Relaxed structures: Pa-3 PtAs2(110) on Fm-3m GeTe(110)

1 cell of PtAs2(110) on 2 of GeTe(110), with [001] along [001]; the film is strained by −0.9% and −0.9% in the plane and +0.8% along its normal. The learned potential PET-MAD placed the film on the substrate, for up to three pairs of terminations. DFT then relaxed up to 6 Å on each side of the interface, with the rest of the substrate held and the rest of the film rigid, and the same atoms of each slab alone.

The interface (44 As, 22 Ge, 22 Pt and 22 Te atoms), relaxed in r2SCAN+rVV10:
110
Lattice="0 5.9447 0 -8.4071 0 0 0 0 60.48" pbc="T T F"
Te -8.405 2.885 7.272
Te -4.201 2.885 7.272
Ge -8.404 0.172 7.565
Ge -4.2 0.172 7.565
Ge -6.302 3.04 9.159
Ge -2.098 3.04 9.159
Te -6.303 5.878 9.401
Te -2.099 5.878 9.401
Te -4.204 2.919 11.602
Te 0 2.919 11.602
Ge -8.405 0.193 11.685
Ge -4.202 0.193 11.685
Te -6.305 0 13.637
Te -2.102 0 13.637
Ge -6.305 2.972 13.637
Ge -2.102 2.972 13.637
Ge -4.204 0 15.739
Ge 0 0 15.739
Te -4.204 2.972 15.739
Te 0 2.972 15.739
Te -6.305 0 17.841
Te -2.102 0 17.841
Ge -6.305 2.972 17.841
Ge -2.102 2.972 17.841
Ge -4.204 0 19.943
Ge 0 0 19.943
Te -4.204 2.972 19.943
Te 0 2.972 19.943
Te -6.305 0 22.045
Te -2.102 0 22.045
Ge -6.305 2.972 22.045
Ge -2.102 2.972 22.045
Te -4.183 3.018 24.189
Te -0.012 2.991 24.307
Ge -0.038 5.847 24.302
Ge -4.257 5.854 24.301
Ge -2.133 2.744 26.136
Te -2.155 0.044 26.215
Te -6.35 5.907 26.194
Ge -6.455 2.652 26.323
Te -8.195 2.522 28.664
Ge -4.416 4.905 28.706
Ge -0.201 5.245 28.674
Te -4.32 1.615 29.313
As -2.273 4.5 29.881
Pt -6.527 2.127 30.868
Pt -2.209 2.228 30.885
As -5.535 4.406 30.889
As -7.477 5.801 30.891
As -2.274 5.869 31.841
As -0.165 2.852 32.062
As -5.36 1.464 32.956
As -3.391 2.857 32.994
Pt -4.383 5.128 32.991
Pt -0.171 5.126 33.022
As -0.168 1.449 34.007
As -6.471 4.431 34.145
Pt -6.472 2.146 35.12
Pt -2.275 2.148 35.126
As -1.299 4.437 35.135
As -3.263 5.809 35.125
As -6.47 5.806 36.109
As -4.371 2.834 36.266
As -1.159 1.464 37.256
As -7.596 2.841 37.254
Pt -4.376 5.123 37.257
Pt -0.172 5.124 37.254
As -4.384 1.468 38.248
As -2.278 4.438 38.401
Pt -2.275 2.149 39.393
Pt -6.48 2.152 39.389
As -5.498 4.447 39.393
As -7.458 5.8 39.389
As -2.267 5.806 40.38
As -0.168 2.834 40.537
As -5.362 1.464 41.528
As -3.393 2.841 41.526
Pt -4.376 5.124 41.526
Pt -0.172 5.123 41.528
As -0.18 1.468 42.519
As -6.482 4.438 42.673
Pt -6.479 2.149 43.664
Pt -2.276 2.152 43.661
As -1.295 4.447 43.664
As -3.255 5.8 43.661
As -6.47 5.806 44.652
As -4.371 2.834 44.809
As -1.159 1.464 45.799
As -7.596 2.841 45.798
Pt -4.376 5.123 45.8
Pt -0.172 5.124 45.798
As -4.384 1.468 46.791
As -2.278 4.438 46.945
Pt -6.51 2.155 47.913
Pt -2.257 2.15 47.945
As -5.542 4.438 47.901
As -7.504 5.804 47.962
As -2.24 5.804 48.92
As -0.165 2.825 49.179
As -5.323 1.44 49.948
As -3.415 2.879 50.041
Pt -4.383 5.117 49.963
Pt -0.185 5.129 50.175
As -0.108 1.447 51.231
As -6.422 4.401 51.344
Pt -2.292 2.213 52.036
Pt -6.269 2.014 52.066
As -3.33 5.902 52.105
As -1.341 4.418 52.349
As -5.622 5.878 53.185

The strained slab of Pa-3 PtAs2(110) alone (44 As and 22 Pt atoms), relaxed in r2SCAN+rVV10:
66
Lattice="0 5.9447 0 -8.4071 0 0 0 0 38.4" pbc="T T F"
As -3.118 4.419 7.533
As -7.432 5.909 8.398
As -5.431 4.398 8.598
Pt -6.467 2.159 8.732
Pt -2.525 2.291 8.691
As -2.373 5.855 9.424
As -0.263 2.914 9.49
Pt -0.188 5.146 10.561
As -5.386 1.416 10.696
Pt -4.412 5.121 10.748
As -3.488 2.857 10.78
As -0.222 1.506 11.535
As -6.55 4.449 11.801
Pt -6.546 2.168 12.784
Pt -2.293 2.157 12.804
As -1.296 4.457 12.758
As -3.27 5.814 12.829
As -6.517 5.82 13.779
As -4.418 2.849 13.936
As -1.206 1.479 14.926
As -7.643 2.855 14.924
Pt -4.423 5.138 14.927
Pt -0.219 5.138 14.924
As -4.431 1.483 15.918
As -2.325 4.452 16.071
Pt -6.527 2.166 17.059
Pt -2.322 2.163 17.063
As -5.545 4.462 17.063
As -7.505 5.815 17.059
As -2.314 5.82 18.051
As -0.215 2.849 18.207
As -5.409 1.479 19.198
As -3.44 2.855 19.196
Pt -4.423 5.138 19.196
Pt -0.219 5.138 19.198
As -0.228 1.483 20.189
As -6.529 4.452 20.343
Pt -6.526 2.163 21.334
Pt -2.323 2.166 21.331
As -1.342 4.462 21.335
As -3.302 5.815 21.331
As -6.517 5.82 22.322
As -4.418 2.849 22.479
As -1.206 1.479 23.469
As -7.643 2.855 23.468
Pt -4.423 5.138 23.47
Pt -0.219 5.138 23.468
As -4.431 1.483 24.461
As -2.325 4.452 24.615
Pt -6.557 2.17 25.583
Pt -2.304 2.165 25.615
As -5.589 4.453 25.571
As -7.551 5.819 25.632
As -2.287 5.819 26.59
As -0.212 2.84 26.849
As -5.37 1.455 27.618
Pt -4.43 5.132 27.633
As -3.462 2.894 27.711
Pt -0.232 5.144 27.845
As -0.155 1.461 28.901
As -6.469 4.415 29.014
Pt -6.316 2.029 29.736
Pt -2.339 2.228 29.706
As -3.377 5.917 29.775
As -1.388 4.433 30.019
As -5.669 5.893 30.855
